Relaxed surfaces of Co2AlSi2 (P-3m1)

Miller indices refer to the conventional cell with roughly a = 3.9 Å, c = 4.6 Å. A slab's termination, or an adsorbate's site, needn't be the most stable one. Unless it was free, the lattice is the bulk crystal's, which may come from another functional.

A (0001) slab (3 Al, 6 Co and 6 Si atoms), relaxed in r2SCAN:
15
Lattice="3.8935 0 0 -1.9468 3.3719 0 0 0 26.3779" pbc="T T F"
Si 0 2.248 7.075
Co 1.947 1.124 7.823
Al 0 0 8.506
Co 0 2.248 9.366
Si 1.947 1.124 10.175
Si 0 2.248 11.595
Co 1.947 1.124 12.45
Al 0 0 13.189
Co 0 2.248 13.928
Si 1.947 1.124 14.782
Si 0 2.248 16.202
Co 1.947 1.124 17.012
Al 0 0 17.871
Co 0 2.248 18.555
Si 1.947 1.124 19.303

A (11-20) slab (6 Al, 12 Co and 12 Si atoms), relaxed in r2SCAN:
30
Lattice="4.5833 0 0 0 6.7438 0 0 0 23.7539" pbc="T T F"
Al 0 0 6.883
Si 1.615 2.297 7.073
Co 3.882 2.267 7.056
Si 2.968 4.447 7.073
Co 0.701 4.477 7.056
Si 3 1.124 8.909
Si 1.584 5.62 8.909
Co 0.748 1.097 8.975
Al 0 3.372 8.973
Co 3.835 5.647 8.975
Al 0 0 10.912
Si 1.601 2.238 10.897
Co 3.844 2.247 10.902
Co 0.739 4.497 10.902
Si 2.982 4.506 10.897
Al 0 3.372 12.842
Co 0.739 1.125 12.851
Si 2.982 1.134 12.856
Si 1.601 5.609 12.856
Co 3.844 5.619 12.851
Al 0 0 14.781
Si 1.584 2.248 14.845
Co 3.835 2.275 14.778
Co 0.748 4.469 14.778
Si 3 4.496 14.845
Co 0.701 1.105 16.698
Si 2.968 1.075 16.681
Co 3.882 5.639 16.698
Si 1.615 5.668 16.681
Al 0 3.372 16.871

A (01-11) slab (6 Al, 12 Co and 12 Si atoms), relaxed in r2SCAN:
30
Lattice="3.8935 0 0 -1.9468 5.69 0 0 0 29.3306" pbc="T T F"
Si 1.947 3.271 7.325
Al 0 0.189 7.582
Co 0 4.479 7.551
Co 1.947 1.29 8.345
Si 0 2.626 8.776
Si 0 5.1 9.749
Co 0 0.734 10.108
Al 1.947 2 10.588
Co 0 3.27 11.075
Si 1.947 4.615 11.446
Si 0 1.372 12.428
Co 1.947 2.73 12.839
Al 0 3.99 13.322
Co 1.947 5.259 13.767
Si 1.947 0.926 14.173
Si 1.947 3.375 15.158
Co 0 4.732 15.563
Al 0 0.31 16.008
Co 1.947 1.571 16.492
Si 0 2.929 16.903
Si 0 5.376 17.885
Co 0 1.031 18.255
Al 1.947 2.301 18.743
Co 0 3.567 19.223
Si 1.947 4.891 19.582
Si 0 1.675 20.554
Co 1.947 3.011 20.985
Al 0 4.112 21.749
Co 1.947 5.512 21.779
Si 1.947 1.03 22.005

A (10-10) slab (5 Al, 10 Co and 10 Si atoms), relaxed in r2SCAN with the first 12 atoms held:
25
Lattice="3.8935 0 0 0 4.5833 0 0 0 29.7556" pbc="T T F"
Co 0 0.741 11.506
Si 0 2.988 11.506
Si 1.947 1.596 12.63
Co 1.947 3.842 12.63
Al 0 0 13.754
Co 1.947 0.741 14.878
Si 1.947 2.988 14.878
Si 0 1.596 16.002
Co 0 3.842 16.002
Al 1.947 0 17.126
Co 0 0.741 18.25
Si 0 2.988 18.25
Al 0 0.339 6.96
Co 1.947 0.697 8.075
Si 1.947 2.947 8.223
Co 0 3.834 9.218
Si 0 1.587 9.315
Al 1.947 4.574 10.363
Si 1.947 1.59 19.411
Co 1.947 3.833 19.365
Al 0 4.545 20.477
Co 1.947 0.74 21.668
Si 1.947 3.015 21.668
Si 0 1.601 22.56
Co 0 3.855 22.653
